Relaxed structures: amorphous SiO2/HfO2 with an oxide layer of 75% Rb and 25% Sn

Each slab has the added oxide between SiO2 below and HfO2 above. Learned potentials melted, quenched and relaxed it. DFT then relaxed only its middle, for up to 12 steps.

A slab (Hf24O103Rb6Si24Sn2), relaxed in r2SCAN:
159
Lattice="10.5 0 0 0 10.5 0 0 0 29" pbc="T T F"
O 8.186 3.61 5.037
O 2.804 2.815 5.056
O 5.684 2.677 5.203
O 4.209 0.537 5.267
O 9.304 6.249 5.294
O 7.726 0.898 5.421
O 0.268 4.088 5.377
O 0.856 7.983 5.479
Si 4.201 2.12 5.629
Si 7.235 2.443 5.712
Si 9.264 4.665 5.71
O 8.827 8.846 5.72
O 6.186 9.282 5.7
O 3.549 8.567 5.787
Si 1.425 3.113 5.948
Si 9.853 7.605 6.03
Si 4.667 9.713 6.088
Si 7.643 9.903 6.113
O 0.707 1.694 6.341
Si 2.077 8.446 6.462
O 1.689 9.894 7.067
O 4.124 2.274 7.235
O 7.365 2.613 7.334
O 1.978 3.761 7.333
O 8.797 4.752 7.265
Si 0.971 0.713 7.624
O 2.145 7.383 7.695
O 10.065 7.369 7.656
O 4.688 10.034 7.676
O 7.71 10.076 7.723
Si 2.926 2.761 8.202
Si 7.881 3.848 8.252
O 10.11 0.345 8.387
O 1.993 1.491 8.632
Si 0.854 7.152 8.659
Si 8.333 0.895 8.834
Si 5.481 10.497 9.031
O 6.611 1.134 9.103
O 8.74 2.646 9.114
O 6.802 4.633 9.117
O 3.562 3.552 9.42
O 0.873 5.723 9.46
O 0.844 8.263 9.861
O 5.942 9.191 9.876
O 4.324 0.647 10.04
O 8.528 0.407 10.447
O 6.265 6.749 10.409
Si 6.491 5.196 10.601
Si 3.711 3.871 10.972
Si 0.943 5.303 11.034
Rb 0.7 1.252 11.065
Si 6.163 8.19 11.094
O 5.101 4.631 11.231
O 10.28 4.276 11.45
O 2.376 4.643 11.43
Si 4.665 1.116 11.537
Si 0.893 8.208 11.481
O 7.67 4.848 11.629
Si 7.877 1.053 11.777
O 3.843 2.5 11.827
O 6.254 1.304 11.868
O 0.808 6.646 11.935
O 7.539 8.415 11.885
O 2.283 8.849 12.001
O 4.893 8.212 12.126
O 10.162 9.012 12.125
O 8.6 2.445 12.151
Si 8.905 4.04 12.349
O 4.064 0.135 12.656
Si 3.684 9.059 12.814
Si 8.695 8.966 12.905
O 8.297 0.085 13.03
O 9.036 4.374 13.874
Rb 5.702 3.351 13.99
O 8.72 8.244 14.286
O 3.542 8.84 14.378
Rb 0.399 6.284 14.799
O 3.471 6.035 15.086
Rb 10.08 2.056 15.264
Rb 6.557 9.793 15.404
O 3.22 2.839 15.467
Rb 7.367 6.127 15.505
Sn 3.388 7.765 16.038
O 5.55 4.207 16.491
Sn 3.566 4.598 16.456
O 1.434 0.431 16.741
O 5.15 7.922 16.806
O 1.608 7.958 16.765
Hf 3.119 1.456 16.854
O 1.664 4.893 17.039
O 4.668 0.25 17.071
O 1.869 2.488 18.185
O 4.255 5.643 18.176
O 9.909 5.917 18.247
O 7.009 2.384 18.283
O 4.368 2.521 18.28
O 9.852 2.47 18.29
O 7.008 5.944 18.305
Hf 0.469 7.642 18.443
O 6.834 9.444 18.416
O 9.956 9.462 18.376
Hf 0.6 0.758 18.599
Hf 0.656 4.119 18.604
Hf 5.889 4.138 18.556
Hf 5.841 0.781 18.708
Hf 5.921 7.603 18.688
O 1.975 7.144 19.467
O 2.122 0.648 19.781
Hf 8.483 2.428 19.888
Hf 8.527 5.916 19.888
Hf 8.494 9.451 19.913
Hf 3.194 2.336 19.966
O 2.105 4.215 19.983
O 7.411 4.18 20.019
Hf 3.346 5.878 19.98
O 7.42 0.69 20.117
O 7.453 7.674 20.094
O 4.729 7.432 20.227
O 9.89 0.729 20.321
O 4.741 0.94 20.311
O 4.711 4.161 20.312
O 9.907 4.213 20.307
O 9.919 7.672 20.283
O 3.517 2.432 21.999
O 8.768 2.44 22.002
O 3.522 5.938 21.998
O 8.77 5.936 22.003
O 3.52 9.443 22.002
O 8.771 9.437 22.003
O 0.795 2.438 22.198
O 6.045 2.435 22.196
O 0.798 5.936 22.192
O 6.048 5.938 22.199
O 0.797 9.437 22.2
O 6.05 9.438 22.193
Hf 4.931 0.686 22.486
Hf 10.183 0.686 22.486
Hf 4.935 4.186 22.482
Hf 10.181 4.187 22.486
Hf 4.936 7.688 22.484
Hf 10.184 7.686 22.486
Hf 2.269 2.435 23.585
Hf 7.516 2.436 23.586
Hf 2.27 5.935 23.581
Hf 7.52 5.936 23.589
Hf 2.269 9.436 23.587
Hf 7.519 9.437 23.586
O 1.121 0.687 24.014
O 3.562 0.688 23.962
O 6.37 0.686 24.012
O 8.811 0.689 23.957
O 1.123 4.189 24.011
O 3.564 4.186 23.952
O 6.371 4.186 24.011
O 8.813 4.188 23.961
O 1.123 7.684 24.012
O 3.564 7.688 23.953
O 6.372 7.69 24.014
O 8.814 7.686 23.959

A slab (Hf24O103Rb6Si24Sn2), relaxed in r2SCAN:
159
Lattice="10.5 0 0 0 10.5 0 0 0 29" pbc="T T F"
O 7.322 1.73 5.043
O 6.641 9.567 5.123
O 9.236 10.458 5.152
O 7.495 7.1 5.309
O 0.609 8.67 5.268
O 7.77 4.581 5.361
O 1.306 0.767 5.512
Si 7.697 0.242 5.596
O 10.034 6.24 5.574
O 4.83 7.526 5.711
O 2.22 6.694 5.769
Si 0.179 10.134 5.806
Si 7.357 3.101 5.95
Si 6.352 8.117 5.855
O 3.028 2.708 5.982
Si 8.454 5.959 5.951
O 4.219 4.967 6.071
Si 0.727 7.261 6.069
Si 3.73 6.478 6.335
O 5.844 3.1 6.567
Si 1.938 1.7 6.684
Si 4.263 3.494 6.738
O 8.655 2.882 6.878
O 7.672 0.173 7.23
O 6.643 8.289 7.438
O 0.143 10.117 7.437
O 0.671 2.4 7.485
O 8.443 6.073 7.584
O 0.541 7.594 7.669
O 2.887 0.908 7.77
O 3.634 6.554 7.933
Si 9.725 2.888 8.066
Si 7.491 9.409 8.239
O 3.903 3.24 8.33
Si 0.024 8.908 8.517
O 10.012 4.357 8.7
O 8.914 8.8 8.774
Si 3.552 1.796 9.014
Si 9.085 5.639 9.046
O 9.332 1.846 9.25
O 5.047 1.362 9.474
Si 3.552 6.373 9.487
O 6.749 9.842 9.585
O 0.907 9.309 9.749
O 10.127 6.583 9.935
O 4.13 9.592 9.908
O 2.844 5.045 10.101
O 5.052 6.486 10.121
O 7.906 5.35 10.153
O 2.691 7.529 10.233
Si 5.451 0.004 10.282
O 2.61 1.875 10.351
Si 9.534 1.741 10.862
Si 3.349 8.778 11.03
O 0.279 2.739 11.267
Si 0.653 9.556 11.316
O 10.123 0.273 11.405
Si 10.444 6.701 11.533
O 8.177 1.952 11.649
Si 1.793 2.28 11.744
Si 2.637 5.126 11.716
Si 5.097 6.741 11.725
O 5.584 0.13 11.843
Si 7.762 5.525 11.79
O 2.188 9.527 11.871
O 10.434 8.265 11.979
O 1.311 6 12.068
O 6.647 6.732 12.15
O 4.412 8.162 12.119
Rb 5.405 2.699 12.25
O 2.49 3.66 12.318
O 9.213 6.05 12.345
O 4.05 5.659 12.389
O 7.304 4.344 12.707
O 1.791 1.335 13.005
Rb 7.794 10.018 13.161
Rb 9.418 3.05 13.881
Rb 3.443 9.495 14.547
O 7.225 1.826 14.704
Rb 6.592 5.991 15.235
Rb 2.313 2.544 15.52
Sn 5.906 2.204 15.986
Sn 0.659 6.012 15.977
O 4.928 3.902 16.222
O 4.521 7.556 16.195
O 4.59 0.775 16.256
O 10.159 4.282 16.255
O 9.715 7.346 16.327
O 6.117 2.246 18.011
O 3.329 5.798 17.965
O 3.379 9.383 18.02
O 0.807 2.237 18.09
O 8.782 2.248 18.058
O 0.542 5.918 18.114
O 5.938 5.898 18.066
O 5.91 9.336 18.103
O 0.703 9.504 18.082
O 8.683 9.54 18.086
O 3.546 2.407 18.171
Hf 10.047 3.868 18.23
Hf 4.566 7.648 18.16
Hf 9.94 7.902 18.241
Hf 4.575 0.528 18.318
Hf 4.586 4.208 18.274
Hf 9.888 0.62 18.594
O 8.377 4.351 19.31
O 8.355 7.428 19.385
Hf 7.327 2.374 19.589
Hf 2.023 5.887 19.607
Hf 2.069 9.356 19.617
Hf 7.226 9.366 19.575
Hf 2.146 2.379 19.655
Hf 7.092 5.89 19.666
O 3.147 7.586 19.767
O 3.165 0.589 19.868
O 3.155 4.19 19.875
O 5.909 0.637 20.012
O 8.422 0.644 19.99
O 0.62 4.074 20.01
O 5.888 4.059 20.012
O 0.604 7.683 20.028
O 0.653 0.619 20.14
O 5.894 7.643 20.081
O 1.78 2.369 21.738
O 7.028 2.373 21.731
O 1.782 5.874 21.736
O 7.029 5.87 21.729
O 1.781 9.37 21.741
O 7.03 9.371 21.731
O 4.499 2.371 21.922
O 9.754 2.373 21.93
O 4.503 5.872 21.93
O 9.752 5.875 21.925
O 4.503 9.374 21.923
O 9.755 9.371 21.931
Hf 0.371 0.623 22.222
Hf 5.619 0.623 22.21
Hf 0.367 4.125 22.216
Hf 5.616 4.121 22.212
Hf 0.371 7.622 22.221
Hf 5.619 7.623 22.21
Hf 3.033 2.37 23.32
Hf 8.28 2.371 23.317
Hf 3.033 5.871 23.321
Hf 8.28 5.871 23.316
Hf 3.037 9.371 23.322
Hf 8.283 9.37 23.317
O 1.738 0.623 23.698
O 4.182 0.622 23.739
O 6.987 0.624 23.684
O 9.428 0.621 23.743
O 1.735 4.126 23.689
O 4.177 4.118 23.741
O 6.982 4.122 23.688
O 9.425 4.124 23.74
O 1.741 7.621 23.696
O 4.183 7.625 23.74
O 6.987 7.623 23.685
O 9.429 7.62 23.744

A slab (Hf24O103Rb6Si24Sn2), relaxed in r2SCAN:
159
Lattice="10.5 0 0 0 10.5 0 0 0 29" pbc="T T F"
O 9.89 1.242 5.012
O 2.17 0.05 5.053
O 4.675 0.869 5.078
O 7.197 1.579 5.255
O 4.207 8.718 5.415
O 5.341 3.475 5.533
Si 0.76 0.581 5.706
Si 3.661 10.243 5.683
Si 5.706 1.906 5.798
O 4.379 6.017 5.792
O 2.787 3.875 5.895
Si 8.631 1.666 6.005
Si 4.265 4.461 6.247
Si 4.683 7.5 6.405
O 0.191 9.733 6.412
O 1.183 1.843 6.631
O 8.65 3.185 6.595
O 0.354 4.46 6.563
O 6.298 7.531 6.667
Si 1.56 3.396 6.842
O 8.454 5.859 6.97
O 8.646 0.603 7.248
Si 9.352 4.511 7.198
O 3.704 10.429 7.308
O 5.608 1.663 7.415
Si 7.62 7.162 7.554
O 8.622 8.437 7.551
Si 9.533 9.768 7.555
O 3.813 7.754 7.761
O 4.452 4.374 7.872
Si 4.726 0.668 8.338
O 2.054 3.38 8.387
O 1.214 8.161 8.551
O 9.582 4.357 8.794
O 2.488 5.866 8.828
Si 2.635 7.474 8.822
Si 3.203 4.444 8.911
O 7.166 6.763 9.084
O 10.063 9.778 9.071
O 3.798 1.637 9.29
O 5.626 10.319 9.357
Si 0.003 8.245 9.78
O 0.17 6.524 9.889
Rb 6.57 3.175 10.066
Si 10.037 5.113 10.158
O 3.115 8.067 10.248
O 3.91 4.278 10.334
O 8.927 8.102 10.449
Si 7.921 6.873 10.537
O 2.428 0.029 10.849
Si 3.357 1.335 10.832
O 8.593 5.401 10.889
Rb 9.983 1.122 11.026
Si 5.923 10.469 11.014
O 0.418 4.106 11.076
O 0.725 8.714 11.197
O 7.368 0.463 11.327
Si 2.317 8.982 11.312
O 2.385 2.432 11.525
O 4.759 1.035 11.573
O 5.412 9.026 11.586
O 4.526 6.468 11.703
Si 4.145 4.899 11.858
O 7.029 7.048 11.872
Si 1.577 3.694 12.16
Si 5.538 7.575 12.255
O 2.61 4.884 12.478
O 5.207 4.032 12.595
O 2.776 8.73 12.817
Rb 8.833 9.072 13.375
O 0.879 3.216 13.514
Rb 7.584 4.543 13.595
O 5.404 7.771 13.86
O 5.327 0.056 14.364
Sn 3.806 9.293 14.369
O 9.334 2.508 14.938
Rb 4.034 2.774 14.973
Si 0.194 3.361 15.009
O 7.891 0.414 15.149
O 10.244 4.909 15.27
O 2.595 10.356 15.467
Si 6.404 0.046 15.573
O 7.6 6.662 15.731
Sn 5.645 7.149 15.901
O 3.79 8.036 15.908
O 1.208 2.776 16.131
O 5.019 5.301 16.186
O 7.342 3.99 16.435
O 6.292 9.133 16.419
O 6.154 1.372 16.549
Hf 8.16 2.084 16.489
Hf 8.874 5.472 16.692
Rb 2.075 5.795 16.681
Hf 2.784 9.611 17.364
O 9.187 0.817 17.707
O 9.556 3.468 17.717
O 10.029 6.76 17.668
Hf 0.572 1.935 17.919
Hf 5.97 4.796 17.931
O 1.3 0.127 18.026
O 4.495 3.344 17.987
O 5.48 7.018 18.054
O 4.486 10.381 18.053
O 2.696 7.958 18.399
Hf 5.512 1.608 18.594
O 7.883 5.498 18.641
Hf 6.052 8.973 18.602
O 7.03 3.003 18.835
O 7.926 8.491 19.011
O 1.8 2.716 19.131
O 6.925 0.268 19.233
O 2.488 5.431 19.485
Hf 9.315 7.062 19.465
Hf 8.791 3.673 19.63
Hf 3.782 6.914 19.647
Hf 8.913 10.403 19.556
Hf 3.359 3.675 19.727
O 5.028 5.193 19.939
O 9.776 1.829 19.977
O 10.141 8.842 20.089
O 4.592 1.964 20.217
O 9.964 5.236 20.156
O 4.969 8.584 20.16
O 3.571 0.047 21.772
O 8.822 0.045 21.765
O 3.581 3.541 21.771
O 8.832 3.534 21.767
O 3.573 7.05 21.775
O 8.825 7.044 21.767
O 0.85 0.045 21.966
O 6.099 0.043 21.967
O 0.859 3.542 21.959
O 6.108 3.542 21.959
O 0.852 7.044 21.966
O 6.1 7.045 21.968
Hf 10.243 5.29 22.25
Hf 4.987 1.794 22.254
Hf 10.237 1.794 22.251
Hf 4.992 5.291 22.255
Hf 4.985 8.796 22.26
Hf 10.236 8.795 22.252
Hf 7.576 3.539 23.35
Hf 2.32 0.045 23.356
Hf 7.572 0.043 23.352
Hf 2.324 3.542 23.353
Hf 2.322 7.044 23.357
Hf 7.575 7.042 23.352
O 3.615 1.794 23.728
O 8.866 1.789 23.725
O 3.619 5.293 23.724
O 8.87 5.288 23.718
O 3.614 8.799 23.732
O 8.866 8.794 23.722
O 1.173 1.797 23.781
O 6.425 1.795 23.78
O 1.179 5.291 23.779
O 6.431 5.29 23.78
O 1.173 8.794 23.779
O 6.426 8.793 23.782

A slab (Hf24O103Rb6Si24Sn2), relaxed in r2SCAN:
159
Lattice="10.5 0 0 0 10.5 0 0 0 29" pbc="T T F"
O 2.688 8.373 5.029
O 8.114 7.74 5.126
O 5.634 8.903 5.069
O 8.917 5.226 5.361
O 0.233 7.231 5.351
O 9.83 2.774 5.574
O 2.514 5.866 5.699
Si 4.132 8.754 5.731
O 1.936 1.716 5.849
O 7.098 3.295 5.778
Si 9.237 6.753 5.789
Si 1.753 7.309 5.877
Si 7.04 8.724 5.873
O 4.581 2.198 6.039
O 4.945 4.82 6.02
Si 8.638 3.799 6.075
O 7.721 10.191 6.092
O 3.812 10.216 6.339
O 10.269 0.332 6.445
Si 0.407 1.832 6.401
Si 5.612 3.394 6.443
Si 3.354 1.25 6.55
Si 3.883 5.871 6.594
O 4.424 7.41 6.619
Si 8.854 0.055 7.205
O 9.16 6.843 7.412
O 6.888 8.104 7.395
O 1.863 7.658 7.496
O 8.757 3.938 7.702
O 0.353 2.418 7.939
O 5.71 3.415 8.047
O 3.043 1.366 8.119
O 8.46 1.379 8.055
O 3.432 5.638 8.149
O 9.001 9.326 8.249
Si 8.254 7.881 8.267
Si 9.342 2.672 8.533
O 5.703 5.903 8.71
Si 2.546 6.866 8.774
Si 5.337 4.373 9.294
Si 3.663 1.839 9.559
O 1.291 6.29 9.603
O 7.811 7.262 9.686
O 3.494 7.781 9.669
O 4.06 3.43 9.82
O 4.939 0.897 10.114
O 9.444 2.803 10.126
Si 6.468 6.397 10.071
O 6.307 4.775 10.612
O 9.416 5.375 10.703
O 2.697 1.238 10.762
Rb 7.748 0.545 10.962
Si 0.459 6.08 11.001
O 5.689 7.42 11.042
Si 4.036 7.71 11.228
Si 9.908 3.929 11.266
Si 3.987 0.378 11.411
O 0.949 4.477 11.472
O 3.919 9.306 11.625
O 0.365 7.268 11.991
O 3.421 6.661 12.191
O 9.411 3.23 12.625
O 4.331 1.045 12.812
Rb 3.646 3.999 12.761
O 7.279 0.611 13.634
Rb 7.381 7.498 13.686
Si 9.304 3.798 14.191
Rb 1.549 10.435 14.211
O 8.59 5.176 14.3
Rb 1.398 6.527 14.379
Sn 5.433 0.656 14.451
O 5.344 2.64 14.832
O 5.106 9.214 14.772
O 0.319 3.816 14.855
Si 8.13 1.024 14.979
O 8.612 2.545 14.969
O 9.356 10.449 15.119
O 2.749 3.745 15.582
O 3.862 0.648 15.944
Si 1.249 3.388 16.108
O 7.029 0.796 16.177
O 2.497 8.315 16.295
Hf 4.139 2.553 16.387
O 1.084 1.834 16.544
O 7.414 8.331 16.511
Rb 7.075 4.744 16.556
Hf 4.243 9.11 16.564
Hf 9.123 9.217 16.672
O 10.423 7.777 16.757
O 0.991 4.27 17.457
O 4.824 7.465 17.777
O 5.467 2.775 17.882
Hf 1.41 8.272 18.05
O 0.212 10.043 18.04
O 8.223 2.603 18.126
O 5.492 10.032 18.101
O 2.976 2.592 18.163
O 2.837 9.97 18.199
Sn 6.764 1.232 18.337
O 8.112 9.973 18.349
Hf 1.573 1.122 18.436
O 7.742 6.544 18.409
O 2.141 6.344 18.548
Hf 6.716 8.227 18.485
Si 1.408 4.92 18.891
O 10.407 4.925 19.541
O 4.857 4.906 19.638
O 10.376 8.074 19.572
O 0.032 1.46 19.701
Hf 4.19 3.028 19.725
Hf 4.058 6.719 19.651
Hf 9.111 3.03 19.789
Hf 9.035 6.484 19.831
Hf 4.141 10.022 19.85
O 5.311 1.272 19.934
Hf 9.455 10.012 19.85
O 2.357 4.32 20.076
O 5.305 8.258 20.102
O 2.706 1.112 20.244
O 2.703 8.308 20.166
O 8.009 1.187 20.257
O 8.011 4.663 20.323
O 7.956 8.322 20.278
O 3.82 2.967 21.894
O 9.072 2.959 21.896
O 3.826 6.459 21.894
O 9.075 6.462 21.893
O 3.825 9.957 21.896
O 9.074 9.959 21.895
O 1.295 2.96 22.091
O 6.545 2.96 22.09
O 1.301 6.462 22.085
O 6.55 6.462 22.093
O 1.299 9.961 22.091
O 6.549 9.959 22.087
Hf 2.411 1.211 22.38
Hf 7.663 1.21 22.38
Hf 2.414 4.711 22.378
Hf 7.662 4.71 22.379
Hf 2.418 8.211 22.38
Hf 7.667 8.21 22.381
Hf 5.075 2.961 23.477
Hf 10.325 2.959 23.48
Hf 5.08 6.46 23.479
Hf 10.332 6.46 23.475
Hf 5.082 9.958 23.478
Hf 10.329 9.958 23.479
O 3.785 1.216 23.848
O 0.975 1.209 23.907
O 6.225 1.209 23.903
O 9.034 1.211 23.852
O 0.976 4.711 23.901
O 3.783 4.713 23.854
O 6.224 4.709 23.904
O 9.035 4.713 23.85
O 0.982 8.209 23.902
O 3.791 8.21 23.854
O 6.232 8.212 23.905
O 9.041 8.212 23.853

A slab (Hf24O103Rb6Si24Sn2), relaxed in r2SCAN:
159
Lattice="10.5 0 0 0 10.5 0 0 0 29" pbc="T T F"
O 8.064 9.692 5.018
O 6.904 7.275 5.259
O 8.141 2.042 5.459
O 1.685 6.778 5.529
O 9.667 7.594 5.534
O 1.143 9.414 5.523
O 4.306 6.373 5.656
Si 8.178 8.204 5.723
O 1.596 1.596 5.837
O 2.412 4.269 5.897
Si 8.206 0.493 6.013
Si 0.683 7.931 6.057
O 10.346 3.455 6.212
Si 2.838 5.842 6.183
Si 5.647 7.048 6.312
Si 0.858 0.258 6.405
O 9.749 0.4 6.527
Si 1.409 3.101 6.47
Si 8.802 3.103 6.536
O 8.108 4.556 6.711
O 5.395 8.51 7.041
O 6.993 0.261 7.108
O 7.948 8.412 7.344
O 6.148 6.028 7.46
O 0.767 7.976 7.687
O 2.857 6.079 7.777
Si 6.639 9.309 7.776
O 8.52 2.298 7.933
O 1.36 10.481 7.928
Si 7.375 5.182 8.028
O 1.627 2.932 8.057
Si 0.899 9.18 8.778
O 8.406 6.054 8.927
O 6.852 3.969 8.962
Si 7.631 2.576 9.287
Si 3.295 5.676 9.319
O 6.732 9.436 9.373
Si 2.232 2.896 9.52
O 3.442 4.021 9.494
O 6.402 1.542 9.551
O 10.016 9.498 9.577
O 4.647 6.525 9.726
O 2.127 9.093 9.809
O 4.457 10.207 9.771
O 2.707 1.421 9.972
Si 5.948 0.128 10.159
Si 2.987 10.362 10.363
O 1.028 3.221 10.543
O 2.244 6.01 10.52
Si 8.447 6.218 10.542
O 8.487 2.607 10.653
O 9.443 7.433 10.953
O 6.9 6.223 11.067
Si 9.587 9.052 11.081
Si 5.361 6.709 11.195
O 9.11 5.004 11.316
O 8.164 9.393 11.742
O 6.067 0.178 11.778
O 5.608 8.19 11.839
Si 8.668 3.585 11.996
O 2.853 10.17 11.961
Si 2.613 5.766 12.126
O 0.204 9.703 12.07
Si 1.072 3.078 12.161
O 4.331 5.846 12.157
Rb 4.959 2.837 12.316
Si 6.694 9.301 12.464
O 2.247 4.164 12.567
O 1.461 1.604 12.685
O 10.095 3.276 12.767
Si 1.466 10.477 12.809
O 7.467 3.584 12.998
O 1.947 6.733 13.137
Rb 9.728 7.229 13.817
O 6.83 9.181 14.023
Rb 3.863 8.484 14.217
O 1.631 9.958 14.28
Rb 7.73 1.518 15.205
Rb 6.931 5.237 15.508
Rb 1.858 5.173 15.552
O 5.364 0.021 16.099
O 0.521 7.607 16.053
O 10.102 0.354 16.151
O 5.268 7.425 16.194
O 8.209 7.626 16.175
Sn 6.627 8.938 16.223
Sn 1.012 9.51 16.177
O 2.631 9.651 17.314
Hf 9.598 7.224 17.607
O 7.856 9.912 17.585
O 3.275 2.215 17.807
O 8.531 5.4 17.762
O 3.32 5.474 17.812
O 5.763 2.24 17.893
O 8.486 2.281 17.86
O 0.494 5.521 17.879
Hf 4.518 0.492 17.95
O 0.499 2.23 18.025
O 5.843 5.412 17.997
Hf 4.662 7.107 18.128
O 0.084 9.114 18.126
Hf 9.643 0.554 18.176
O 5.446 9.044 18.212
Hf 4.454 3.821 18.432
Hf 9.747 3.866 18.441
O 8.238 7.54 19.175
O 3.01 7.532 19.255
Hf 1.95 2.065 19.44
Hf 7.122 2.146 19.449
Hf 1.851 5.71 19.414
Hf 1.754 9.155 19.399
Hf 7.084 9.267 19.447
O 3.058 0.298 19.53
Hf 7.245 5.666 19.45
O 8.311 0.434 19.771
O 5.754 0.488 19.804
O 3.023 3.87 19.794
O 8.313 3.903 19.841
O 0.524 0.434 19.857
O 5.798 7.224 19.893
O 0.586 7.321 19.906
O 5.786 3.837 19.962
O 0.548 3.955 19.956
O 1.694 2.143 21.563
O 6.949 2.14 21.572
O 1.698 5.639 21.563
O 6.949 5.633 21.568
O 1.694 9.136 21.562
O 6.943 9.142 21.57
O 4.419 2.139 21.757
O 9.669 2.143 21.767
O 4.421 5.639 21.765
O 9.67 5.643 21.76
O 4.417 9.142 21.765
O 9.663 9.139 21.755
Hf 0.279 0.389 22.043
Hf 0.284 3.893 22.049
Hf 0.283 7.393 22.045
Hf 5.534 0.391 22.054
Hf 5.536 3.888 22.051
Hf 5.532 7.39 22.051
Hf 2.946 2.139 23.147
Hf 2.943 9.139 23.15
Hf 8.197 2.14 23.158
Hf 2.946 5.638 23.151
Hf 8.199 5.639 23.153
Hf 8.197 9.138 23.152
O 1.647 0.389 23.516
O 6.9 0.393 23.53
O 1.648 3.894 23.526
O 6.9 3.889 23.529
O 1.65 7.391 23.52
O 6.902 7.389 23.521
O 4.088 0.394 23.575
O 9.342 0.385 23.571
O 4.09 3.885 23.57
O 9.344 3.894 23.576
O 4.091 7.388 23.576
O 9.345 7.392 23.573

A slab (Hf24O103Rb6Si24Sn2), relaxed in r2SCAN:
159
Lattice="10.5 0 0 0 10.5 0 0 0 30" pbc="T T F"
O 3.106 8.949 5.427
O 0.48 10.253 5.456
O 5.95 8.423 5.578
O 4.925 0.256 5.907
O 8.492 9.428 6.014
Si 4.584 9.181 6.104
Si 1.683 9.349 6.15
O 8.967 1.576 6.156
Si 9.61 0.079 6.334
O 7.892 6.78 6.253
Si 7.364 8.308 6.422
O 0.907 7.991 6.543
O 6.48 2.259 6.67
O 8.209 4.13 6.846
O 10.202 5.732 6.965
Si 5.309 1.259 7.111
Si 8.014 2.541 7.078
Si 8.597 5.654 7.197
O 3.987 2.076 7.48
O 2.145 10.183 7.462
Si 0.682 6.831 7.621
O 4.511 8.769 7.699
O 10.131 0.107 7.892
O 2.105 6.207 7.993
O 7.072 8.589 8.005
Rb 5.564 5.946 8.067
O 5.833 0.377 8.374
O 1.533 2.036 8.44
Si 1.116 0.447 8.455
O 8.243 2.182 8.65
Si 5.747 9.278 8.644
Si 3.064 2.583 8.678
O 3.358 4.165 8.745
O 8.265 6.064 8.746
O 0.012 7.313 9.026
Si 2.675 5.5 9.313
O 1.549 10.233 9.826
Si 8.906 7.269 9.914
O 3.632 1.94 10.048
O 3.688 6.475 10.078
O 5.439 8.885 10.137
Si 8.531 2.054 10.24
O 9.021 8.952 10.194
O 9.71 0.971 10.436
O 1.632 4.877 10.389
O 7.219 7.297 10.401
O 7.155 1.632 10.984
O 9.053 3.437 10.968
O 9.527 6.648 11.328
Si 9.439 10.065 11.264
Si 1.818 9.861 11.354
Si 6.32 8.152 11.523
Si 3.491 7.115 11.593
O 2.6 8.454 11.586
Si 3.634 1.792 11.671
Si 1.991 4.547 11.943
Rb 6.023 4.508 11.893
O 0.354 9.709 12.032
O 2.613 0.58 12.074
O 4.983 7.283 12.118
O 3.009 3.276 12.154
Si 6.701 0.673 12.297
O 5.084 1.539 12.274
O 6.112 9.643 12.317
O 8.371 10.455 12.39
Si 9.505 3.86 12.475
O 2.762 5.906 12.464
O 0.578 4.257 12.663
Si 8.814 6.719 12.806
O 7.347 7.431 12.779
O 8.544 5.045 13.033
O 9.294 2.656 13.541
O 6.978 1.357 13.825
O 9.634 7.219 14.065
Si 8.37 1.791 14.555
Rb 0.854 9.337 14.723
Rb 7.436 8.94 14.907
O 9.225 0.611 15.27
Rb 9.598 5.033 15.696
O 7.96 2.587 15.94
O 2.739 1.089 15.975
Rb 5.295 1.571 16.166
Hf 8.841 1.163 17.239
Sn 1.559 1.45 17.365
O 7.369 10.318 17.392
O 0.052 2.805 17.503
O 0.122 10.481 17.463
O 8.339 2.647 18.834
O 2.183 2.845 18.917
O 2.13 0.286 19.045
O 5.382 2.942 19.038
O 8.943 5.229 19.039
O 5.385 8.22 18.989
O 8.976 8.217 18.954
O 1.947 8.252 19.047
O 5.286 0.195 19.14
O 1.921 5.34 19.057
O 5.468 5.409 19.094
Hf 0.24 4.104 19.185
Hf 7.127 9.479 19.214
O 8.966 0.23 19.288
Hf 0.152 9.406 19.332
Hf 3.729 4.132 19.515
Sn 7.091 4.112 19.46
Hf 3.703 9.338 19.497
O 0.124 2.653 20.548
Hf 8.943 6.787 20.512
Hf 1.955 1.532 20.649
Hf 5.404 1.537 20.619
Hf 1.881 6.786 20.569
Hf 5.488 6.849 20.574
Hf 8.791 1.616 20.666
O 7.213 7.922 20.732
O 0.163 7.891 20.812
O 3.671 2.711 20.947
O 3.688 7.905 20.893
O 0.33 0.124 21.03
O 7.119 0.177 20.999
O 7.098 2.736 21.02
O 0.198 5.366 20.992
O 3.671 5.411 21.045
O 7.203 5.434 21.038
O 3.632 0.144 21.096
O 1.928 1.294 22.717
O 5.429 1.294 22.72
O 8.929 1.295 22.72
O 1.93 6.546 22.726
O 5.429 6.542 22.723
O 8.932 6.546 22.723
O 1.932 4.018 22.915
O 5.431 4.015 22.917
O 8.932 4.019 22.92
O 1.932 9.267 22.918
O 5.432 9.265 22.915
O 8.93 9.267 22.917
Hf 0.181 5.133 23.208
Hf 3.682 5.132 23.206
Hf 7.182 5.13 23.205
Hf 0.18 10.381 23.201
Hf 3.683 10.379 23.2
Hf 7.182 10.381 23.203
Hf 1.931 2.543 24.303
Hf 5.431 2.543 24.306
Hf 8.931 2.543 24.306
Hf 1.93 7.796 24.311
Hf 5.431 7.794 24.307
Hf 8.93 7.795 24.308
O 0.181 1.248 24.673
O 3.681 1.248 24.671
O 7.182 1.247 24.677
O 0.184 3.689 24.73
O 3.681 3.689 24.731
O 7.18 3.689 24.732
O 0.18 6.5 24.681
O 3.682 6.498 24.679
O 7.181 6.498 24.676
O 0.18 8.942 24.73
O 3.682 8.94 24.731
O 7.179 8.94 24.731
